Relaxed structures: P63mc CdS(0001)A on I222 Ag2BaSnSe4(010)

8 cells of CdS(0001)A on 2 of Ag2BaSnSe4(010), with [11-20] along [001]; the film is strained by +0.6% and −0.7% in the plane and +0.0% along its normal. The learned potential PET-MAD placed the film on the substrate, for up to three pairs of terminations. DFT then relaxed up to 6 Å on each side of the interface, with the rest of the substrate held and the rest of the film rigid, and the same atoms of each slab alone.

The interface (24 Ag, 12 Ba, 56 Cd, 56 S, 48 Se and 12 Sn atoms), relaxed in r2SCAN+rVV10:
208
Lattice="0 8.3494 0 -14.2779 0 0 0 0 60.48" pbc="T T F"
Se -8.528 1.61 7.662
Se -1.389 1.61 7.662
Se -12.883 6.733 7.668
Se -5.744 6.733 7.668
Sn -14.273 0.002 9.028
Sn -7.134 0.002 9.028
Ag -10.54 1.453 9.203
Ag -3.401 1.453 9.203
Ag -10.865 6.893 9.201
Ag -3.726 6.893 9.201
Ba -7.138 4.172 9.313
Ba 0.001 4.172 9.313
Se -12.731 1.433 10.524
Se -5.592 1.433 10.524
Se -8.678 6.924 10.53
Se -1.539 6.924 10.53
Se -9.234 2.707 11.485
Se -2.095 2.707 11.485
Se -12.181 5.639 11.484
Se -5.042 5.639 11.484
Ba -10.708 0 12.94
Ba -3.57 0 12.94
Ag -7.139 2.683 12.94
Ag 0 2.683 12.94
Sn -10.708 4.175 12.94
Sn -3.57 4.175 12.94
Ag -7.139 5.667 12.94
Ag 0 5.667 12.94
Se -12.173 2.722 14.418
Se -5.034 2.722 14.418
Se -9.244 5.627 14.418
Se -2.105 5.627 14.418
Se -8.604 1.453 15.201
Se -1.465 1.453 15.201
Se -12.813 6.897 15.201
Se -5.674 6.897 15.201
Sn -7.139 0 16.679
Sn 0 0 16.679
Ag -10.708 1.492 16.679
Ag -3.57 1.492 16.679
Ba -7.139 4.175 16.679
Ba 0 4.175 16.679
Ag -10.708 6.858 16.679
Ag -3.57 6.858 16.679
Se -12.813 1.453 18.158
Se -5.674 1.453 18.158
Se -8.604 6.897 18.158
Se -1.465 6.897 18.158
Se -9.244 2.722 18.94
Se -2.105 2.722 18.94
Se -12.173 5.627 18.94
Se -5.034 5.627 18.94
Ba -10.708 0 20.418
Ba -3.57 0 20.418
Ag -7.139 2.683 20.418
Ag 0 2.683 20.418
Sn -10.708 4.175 20.418
Sn -3.57 4.175 20.418
Ag -7.139 5.667 20.418
Ag 0 5.667 20.418
Se -12.173 2.722 21.897
Se -5.034 2.722 21.897
Se -9.244 5.627 21.897
Se -2.105 5.627 21.897
Se -8.604 1.453 22.679
Se -1.465 1.453 22.679
Se -12.813 6.897 22.679
Se -5.674 6.897 22.679
Sn -14.201 0.069 24.128
Ag -10.676 1.409 24.108
Ag -3.498 6.839 24.056
Sn -7.089 0.031 24.168
Ba -7.139 4.134 24.249
Ba -0.098 4.157 24.152
Ag -10.732 6.731 24.174
Ag -3.496 1.496 24.297
Se -12.754 1.632 25.53
Se -1.347 6.872 25.518
Se -5.645 1.397 25.71
Se -8.632 7 25.66
Se -4.682 5.396 26.085
Se -12.156 5.498 26.365
Se -2.076 2.637 26.515
Se -8.898 2.736 27.129
Ag -6.865 6.345 27.446
Ba -11.247 0.079 27.875
Ag -14.223 5.978 27.879
Ba -3.151 8.03 27.864
Ag -0.034 2.233 28.002
Sn -3.732 3.996 28.021
Sn -10.628 4.362 28.027
Ag -6.991 3.7 28.57
S -14.206 8.262 29.021
Se -9.402 6.169 29.312
Se -4.787 2.042 29.39
Se -1.899 5.121 29.44
Se -12.156 2.949 29.524
S -5.573 5.705 29.483
Cd -13.912 0.116 31.464
Cd -3.194 2.286 31.546
Cd -13.845 4.296 31.491
Cd -6.598 4.589 31.523
Cd -3.083 6.187 31.628
Cd -10.419 2.424 31.715
Cd -10.277 6.472 31.77
Cd -6.59 0.302 31.974
S -7.903 2.439 32.274
S -4.162 0.037 32.436
S -11.49 0.245 32.417
S -0.785 2.236 32.362
S -0.656 6.379 32.504
S -4.329 4.254 32.644
S -11.514 4.484 32.636
S -7.849 6.578 32.569
Cd -7.844 2.323 34.924
Cd -0.698 2.303 34.929
Cd -11.419 0.207 34.978
Cd -4.244 0.205 34.998
Cd -0.681 6.469 35.011
Cd -11.41 4.391 35.128
Cd -4.253 4.391 35.119
Cd -7.83 6.467 35.079
S -13.798 0.212 35.852
S -6.659 0.212 35.852
S -10.229 2.3 35.852
S -3.09 2.3 35.852
S -13.798 4.387 35.852
S -6.659 4.387 35.852
S -10.229 6.474 35.852
S -3.09 6.474 35.852
Cd -13.796 0.212 38.393
Cd -6.657 0.212 38.393
Cd -10.226 2.3 38.393
Cd -3.088 2.3 38.393
Cd -13.796 4.387 38.393
Cd -6.657 4.387 38.393
Cd -10.226 6.474 38.393
Cd -3.088 6.474 38.393
S -11.401 0.213 39.232
S -4.262 0.213 39.232
S -7.832 2.3 39.232
S -0.693 2.3 39.232
S -11.401 4.388 39.232
S -4.262 4.388 39.232
S -7.832 6.475 39.232
S -0.693 6.475 39.232
Cd -11.403 0.211 41.773
Cd -4.264 0.211 41.773
Cd -7.834 2.299 41.773
Cd -0.695 2.299 41.773
Cd -11.403 4.386 41.773
Cd -4.264 4.386 41.773
Cd -7.834 6.473 41.773
Cd -0.695 6.473 41.773
S -13.798 0.212 42.612
S -6.659 0.212 42.612
S -10.229 2.3 42.612
S -3.09 2.3 42.612
S -13.798 4.387 42.612
S -6.659 4.387 42.612
S -10.229 6.474 42.612
S -3.09 6.474 42.612
Cd -13.796 0.212 45.153
Cd -6.657 0.212 45.153
Cd -10.226 2.3 45.153
Cd -3.088 2.3 45.153
Cd -13.796 4.387 45.153
Cd -6.657 4.387 45.153
Cd -10.226 6.474 45.153
Cd -3.088 6.474 45.153
S -11.401 0.213 45.992
S -4.262 0.213 45.992
S -7.832 2.3 45.992
S -0.693 2.3 45.992
S -11.401 4.388 45.992
S -4.262 4.388 45.992
S -7.832 6.475 45.992
S -0.693 6.475 45.992
Cd -11.421 0.204 48.533
Cd -4.284 0.221 48.533
Cd -7.858 2.3 48.533
Cd -0.732 2.299 48.532
Cd -11.423 4.396 48.533
Cd -4.282 4.379 48.533
Cd -7.871 6.474 48.532
Cd -0.719 6.474 48.533
S -3.114 2.3 49.316
S -10.253 6.475 49.316
S -13.823 0.208 49.368
S -6.686 0.217 49.369
S -10.245 2.301 49.367
S -13.825 4.392 49.369
S -6.684 4.383 49.368
S -3.106 6.476 49.367
Cd -13.586 0.599 51.855
Cd -10.679 2.302 51.864
Cd -3.103 2.298 51.881
Cd -13.593 3.987 51.854
Cd -6.447 4.774 51.855
Cd -10.242 6.473 51.881
Cd -3.54 6.477 51.864
Cd -6.454 8.161 51.854
S -11.387 0.167 52.836
S -4.258 0.259 52.834
S -0.768 2.29 52.848
S -4.248 4.342 52.836
S -11.397 4.434 52.834
S -7.907 6.465 52.848

The strained slab of P63mc CdS(0001)A alone (56 Cd and 56 S atoms), relaxed in r2SCAN+rVV10:
112
Lattice="0 8.3494 0 -14.2779 0 0 0 0 36" pbc="T T F"
S -12.674 6.469 6.567
S -5.536 6.47 6.567
Cd -13.738 4.7 8.101
Cd -6.599 4.701 8.1
Cd -10.655 6.469 8.137
Cd -3.516 6.47 8.137
Cd -13.739 8.237 8.102
Cd -6.6 8.237 8.102
S -7.563 2.294 8.809
S -0.424 2.293 8.809
Cd -10.006 2.294 8.874
Cd -2.868 2.295 8.874
S -8.227 6.468 9.039
S -1.088 6.468 9.039
S -11.425 0.321 9.175
S -4.286 0.322 9.175
S -11.425 4.268 9.174
S -4.286 4.269 9.174
Cd -7.759 2.289 11.465
Cd -0.62 2.289 11.465
Cd -7.845 6.463 11.545
Cd -0.707 6.463 11.544
Cd -11.397 0.189 11.669
Cd -4.258 0.189 11.669
Cd -11.397 4.389 11.67
Cd -4.258 4.389 11.67
S -13.79 0.201 12.428
S -6.651 0.201 12.428
S -10.22 2.289 12.428
S -3.081 2.289 12.428
S -13.79 4.376 12.428
S -6.651 4.376 12.428
S -10.22 6.463 12.428
S -3.081 6.463 12.428
Cd -13.787 0.202 14.968
Cd -6.648 0.202 14.968
Cd -10.218 2.289 14.968
Cd -3.079 2.289 14.968
Cd -13.787 4.376 14.968
Cd -6.648 4.376 14.968
Cd -10.218 6.464 14.968
Cd -3.079 6.464 14.968
S -11.392 0.202 15.808
S -4.253 0.202 15.808
S -7.823 2.289 15.808
S -0.684 2.289 15.808
S -11.392 4.377 15.808
S -4.253 4.377 15.808
S -7.823 6.464 15.808
S -0.684 6.464 15.808
Cd -11.395 0.201 18.348
Cd -4.256 0.201 18.348
Cd -7.825 2.288 18.348
Cd -0.686 2.288 18.348
Cd -11.395 4.375 18.348
Cd -4.256 4.375 18.348
Cd -7.825 6.463 18.348
Cd -0.686 6.463 18.348
S -13.79 0.201 19.187
S -6.651 0.201 19.187
S -10.22 2.289 19.187
S -3.081 2.289 19.187
S -13.79 4.376 19.187
S -6.651 4.376 19.187
S -10.22 6.463 19.187
S -3.081 6.463 19.187
Cd -13.787 0.202 21.728
Cd -6.648 0.202 21.728
Cd -10.218 2.289 21.728
Cd -3.079 2.289 21.728
Cd -13.787 4.376 21.728
Cd -6.648 4.376 21.728
Cd -10.218 6.464 21.728
Cd -3.079 6.464 21.728
S -11.392 0.202 22.567
S -4.253 0.202 22.567
S -7.823 2.289 22.567
S -0.684 2.289 22.567
S -11.392 4.377 22.567
S -4.253 4.377 22.567
S -7.823 6.464 22.567
S -0.684 6.464 22.567
Cd -11.412 0.193 25.108
Cd -4.275 0.21 25.108
Cd -7.849 2.289 25.108
Cd -0.723 2.288 25.107
Cd -11.414 4.385 25.108
Cd -4.274 4.368 25.108
Cd -7.862 6.463 25.107
Cd -0.71 6.463 25.108
S -13.815 0.198 25.943
S -6.678 0.206 25.945
S -10.237 2.29 25.942
S -3.106 2.29 25.891
S -13.816 4.381 25.945
S -6.676 4.372 25.943
S -10.245 6.464 25.891
S -3.098 6.465 25.942
Cd -13.577 0.588 28.43
Cd -10.67 2.291 28.439
Cd -13.585 3.976 28.43
Cd -6.438 4.763 28.43
Cd -3.531 6.466 28.439
Cd -6.446 8.15 28.43
Cd -3.095 2.287 28.456
Cd -10.234 6.462 28.456
S -11.378 0.156 29.411
S -4.25 0.248 29.409
S -0.759 2.279 29.423
S -4.239 4.331 29.411
S -11.389 4.423 29.409
S -7.898 6.454 29.423

The interface (24 Ag, 12 Ba, 56 Cd, 56 S, 48 Se and 12 Sn atoms), relaxed in r2SCAN+rVV10:
208
Lattice="0 8.3494 0 -14.2779 0 0 0 0 60.48" pbc="T T F"
Se -8.528 1.61 7.345
Se -1.389 1.61 7.345
Se -12.883 6.733 7.351
Se -5.744 6.733 7.351
Sn -14.273 0.002 8.71
Sn -7.134 0.002 8.71
Ag -10.54 1.453 8.885
Ag -3.401 1.453 8.885
Ag -10.865 6.893 8.883
Ag -3.726 6.893 8.883
Ba -7.138 4.172 8.996
Ba 0.001 4.172 8.996
Se -12.731 1.433 10.207
Se -5.592 1.433 10.207
Se -8.678 6.924 10.212
Se -1.539 6.924 10.212
Se -9.234 2.707 11.167
Se -2.095 2.707 11.167
Se -12.181 5.639 11.167
Se -5.042 5.639 11.167
Ba -10.708 0 12.622
Ba -3.57 0 12.622
Ag -7.139 2.683 12.622
Ag 0 2.683 12.622
Sn -10.708 4.175 12.622
Sn -3.57 4.175 12.622
Ag -7.139 5.667 12.622
Ag 0 5.667 12.622
Se -12.173 2.722 14.101
Se -5.034 2.722 14.101
Se -9.244 5.627 14.101
Se -2.105 5.627 14.101
Se -8.604 1.453 14.883
Se -1.465 1.453 14.883
Se -12.813 6.897 14.883
Se -5.674 6.897 14.883
Sn -7.139 0 16.362
Sn 0 0 16.362
Ag -10.708 1.492 16.362
Ag -3.57 1.492 16.362
Ba -7.139 4.175 16.362
Ba 0 4.175 16.362
Ag -10.708 6.858 16.362
Ag -3.57 6.858 16.362
Se -12.813 1.453 17.84
Se -5.674 1.453 17.84
Se -8.604 6.897 17.84
Se -1.465 6.897 17.84
Se -9.244 2.722 18.622
Se -2.105 2.722 18.622
Se -12.173 5.627 18.622
Se -5.034 5.627 18.622
Ba -10.708 0 20.101
Ba -3.57 0 20.101
Ag -7.139 2.683 20.101
Ag 0 2.683 20.101
Sn -10.708 4.175 20.101
Sn -3.57 4.175 20.101
Ag -7.139 5.667 20.101
Ag 0 5.667 20.101
Se -12.173 2.722 21.579
Se -5.034 2.722 21.579
Se -9.244 5.627 21.579
Se -2.105 5.627 21.579
Se -8.604 1.453 22.362
Se -1.465 1.453 22.362
Se -12.813 6.897 22.361
Se -5.674 6.897 22.361
Sn -7.138 0.001 23.831
Ag -3.549 1.485 23.843
Ba -14.268 4.172 23.842
Sn 0 8.348 23.834
Ag -10.684 1.484 23.863
Ba -7.15 4.172 23.852
Ag -10.732 6.863 23.851
Ag -3.594 6.86 23.855
Se -12.787 1.411 25.321
Se -5.648 1.444 25.297
Se -8.623 6.909 25.298
Se -1.491 6.92 25.306
Se -9.21 2.617 26.221
Se -2.076 2.718 26.217
Se -12.162 5.618 26.19
Se -5.115 5.702 26.228
Ag -14.178 2.702 27.519
Ag -7.056 2.736 27.536
Ag -0.03 5.594 27.497
Ba -3.57 0.067 27.616
Sn -3.601 4.204 27.647
Ag -7.271 5.636 27.564
Sn -10.652 4.157 27.684
Ba -10.652 8.258 27.674
Se -2.097 5.793 28.918
Se -12.16 2.603 29.04
Se -5.058 2.689 29.066
Se -9.229 5.626 29.133
Cd -12.857 3.792 31.618
Cd -5.649 3.999 31.608
Cd -2.375 5.963 31.717
S -10.47 8.054 31.727
Cd -9.564 1.991 31.847
S -7.136 5.959 31.828
Cd -5.77 7.982 31.833
Cd -12.925 8.28 31.822
S -3.332 8.259 31.766
S -0.118 1.872 31.896
S -14.083 6.032 31.917
S -7.024 1.833 31.952
S -3.251 3.704 32.053
S -10.466 4.231 32.055
Cd -10.529 8.053 34.318
Cd -3.392 8.197 34.328
Cd -14.206 1.867 34.415
Cd -7.044 5.991 34.363
Cd -6.987 1.844 34.536
Cd -3.406 3.95 34.524
Cd -10.574 3.984 34.541
Cd -14.126 6.034 34.493
S -9.418 1.822 35.277
S -12.992 3.926 35.312
S -5.835 3.954 35.306
S -9.375 6.063 35.333
S -2.259 6.097 35.286
S -12.922 8.145 35.252
S -5.795 8.071 35.252
S -2.265 1.849 35.352
Cd -9.381 1.86 37.832
Cd -2.243 1.86 37.832
Cd -12.951 3.947 37.832
Cd -5.812 3.947 37.832
Cd -9.381 6.035 37.832
Cd -2.243 6.035 37.832
Cd -12.951 8.122 37.832
Cd -5.812 8.122 37.832
S -14.126 1.86 38.671
S -6.987 1.86 38.671
S -10.556 3.948 38.671
S -3.417 3.948 38.671
S -14.126 6.035 38.671
S -6.987 6.035 38.671
S -10.556 8.123 38.671
S -3.417 8.123 38.671
Cd -14.128 1.859 41.212
Cd -6.989 1.859 41.212
Cd -10.558 3.946 41.212
Cd -3.419 3.946 41.212
Cd -14.128 6.034 41.212
Cd -6.989 6.034 41.212
Cd -10.558 8.121 41.212
Cd -3.419 8.121 41.212
S -9.384 1.86 42.051
S -2.245 1.86 42.051
S -12.953 3.947 42.051
S -5.814 3.947 42.051
S -9.384 6.035 42.051
S -2.245 6.035 42.051
S -12.953 8.122 42.051
S -5.814 8.122 42.051
Cd -9.381 1.86 44.592
Cd -2.243 1.86 44.592
Cd -12.951 3.947 44.592
Cd -5.812 3.947 44.592
Cd -9.381 6.035 44.592
Cd -2.243 6.035 44.592
Cd -12.951 8.122 44.592
Cd -5.812 8.122 44.592
S -14.126 1.86 45.431
S -6.987 1.86 45.431
S -10.556 3.948 45.431
S -3.417 3.948 45.431
S -14.126 6.035 45.431
S -6.987 6.035 45.431
S -10.556 8.123 45.431
S -3.417 8.123 45.431
Cd -14.128 1.859 47.971
Cd -6.989 1.859 47.971
Cd -10.558 3.946 47.971
Cd -3.419 3.946 47.971
Cd -14.128 6.034 47.971
Cd -6.989 6.034 47.971
Cd -10.558 8.121 47.971
Cd -3.419 8.121 47.971
S -9.388 1.866 48.729
S -2.248 1.853 48.725
S -12.946 3.947 48.732
S -9.387 6.028 48.725
S -2.249 6.041 48.729
S -5.807 8.122 48.732
S -5.816 3.948 48.941
S -12.955 8.123 48.941
Cd -2.326 1.682 51.231
Cd -9.46 2.03 51.235
Cd -12.735 3.939 51.236
Cd -9.465 5.857 51.231
Cd -2.321 6.205 51.235
Cd -5.596 8.114 51.236
Cd -5.824 3.94 51.551
Cd -12.963 8.114 51.551
S -3.327 3.947 52.142
S -10.466 8.122 52.142
S -7.026 1.761 52.189
S -14.168 1.949 52.185
S -14.164 5.935 52.189
S -7.029 6.124 52.185
S -10.538 3.942 52.349
S -3.399 8.117 52.349
Cd -1.048 3.943 53.139
Cd -8.187 8.118 53.139

The strained slab of P63mc CdS(0001)A alone (56 Cd and 56 S atoms), relaxed in r2SCAN+rVV10:
112
Lattice="0 8.3494 0 -14.2779 0 0 0 0 34.56" pbc="T T F"
Cd -9.54 1.872 6.635
Cd -12.872 3.813 6.635
Cd -5.735 4.097 6.626
Cd -2.4 6.047 6.636
Cd -5.734 7.988 6.634
Cd -12.874 8.271 6.627
S -6.986 1.867 6.736
S -0.074 1.867 6.679
S -3.309 3.778 6.679
S -10.448 4.139 6.691
S -14.125 6.042 6.737
S -7.212 6.043 6.678
S -10.448 7.952 6.68
S -3.31 8.314 6.689
Cd -14.206 1.859 9.199
Cd -3.398 3.902 9.198
Cd -10.541 3.997 9.21
Cd -7.065 6.035 9.198
Cd -10.536 8.075 9.2
Cd -3.402 8.174 9.21
Cd -6.994 1.866 9.317
Cd -14.132 6.039 9.318
S -9.414 1.862 10.079
S -2.26 1.865 10.142
S -12.955 3.927 10.078
S -5.81 3.974 10.077
S -9.398 6.037 10.142
S -2.275 6.039 10.079
S -12.949 8.148 10.078
S -5.817 8.104 10.079
Cd -9.381 1.861 12.627
Cd -2.242 1.861 12.627
Cd -12.951 3.948 12.627
Cd -5.812 3.948 12.627
Cd -9.381 6.036 12.627
Cd -2.242 6.036 12.627
Cd -12.951 8.123 12.627
Cd -5.812 8.123 12.627
S -14.125 1.861 13.466
S -6.986 1.861 13.466
S -10.556 3.949 13.466
S -3.417 3.949 13.466
S -14.125 6.036 13.466
S -6.986 6.036 13.466
S -10.556 8.123 13.466
S -3.417 8.123 13.466
Cd -14.128 1.86 16.007
Cd -6.989 1.86 16.007
Cd -10.558 3.947 16.007
Cd -3.419 3.947 16.007
Cd -14.128 6.035 16.007
Cd -6.989 6.035 16.007
Cd -10.558 8.122 16.007
Cd -3.419 8.122 16.007
S -9.383 1.861 16.846
S -2.244 1.861 16.846
S -12.953 3.948 16.846
S -5.814 3.948 16.846
S -9.383 6.036 16.846
S -2.244 6.036 16.846
S -12.953 8.123 16.846
S -5.814 8.123 16.846
Cd -9.381 1.861 19.387
Cd -2.242 1.861 19.387
Cd -12.951 3.948 19.387
Cd -5.812 3.948 19.387
Cd -9.381 6.036 19.387
Cd -2.242 6.036 19.387
Cd -12.951 8.123 19.387
Cd -5.812 8.123 19.387
S -14.125 1.861 20.226
S -6.986 1.861 20.226
S -10.556 3.949 20.226
S -3.417 3.949 20.226
S -14.125 6.036 20.226
S -6.986 6.036 20.226
S -10.556 8.123 20.226
S -3.417 8.123 20.226
Cd -14.128 1.86 22.766
Cd -6.989 1.86 22.766
Cd -10.558 3.947 22.766
Cd -3.419 3.947 22.766
Cd -14.128 6.035 22.766
Cd -6.989 6.035 22.766
Cd -10.558 8.122 22.766
Cd -3.419 8.122 22.766
S -9.388 1.867 23.524
S -2.247 1.854 23.52
S -12.945 3.948 23.527
S -9.386 6.029 23.52
S -2.249 6.042 23.524
S -5.806 8.123 23.527
S -5.816 3.949 23.736
S -12.954 8.124 23.736
Cd -2.326 1.683 26.026
Cd -9.459 2.031 26.03
Cd -12.735 3.94 26.031
Cd -9.465 5.858 26.026
Cd -2.32 6.206 26.03
Cd -5.596 8.115 26.031
Cd -5.824 3.941 26.346
Cd -12.963 8.115 26.346
S -3.327 3.948 26.938
S -10.466 8.123 26.938
S -7.025 1.762 26.984
S -14.168 1.95 26.981
S -14.164 5.936 26.984
S -7.029 6.125 26.981
S -10.537 3.943 27.144
S -3.398 8.118 27.144
Cd -1.048 3.944 27.934
Cd -8.187 8.119 27.934
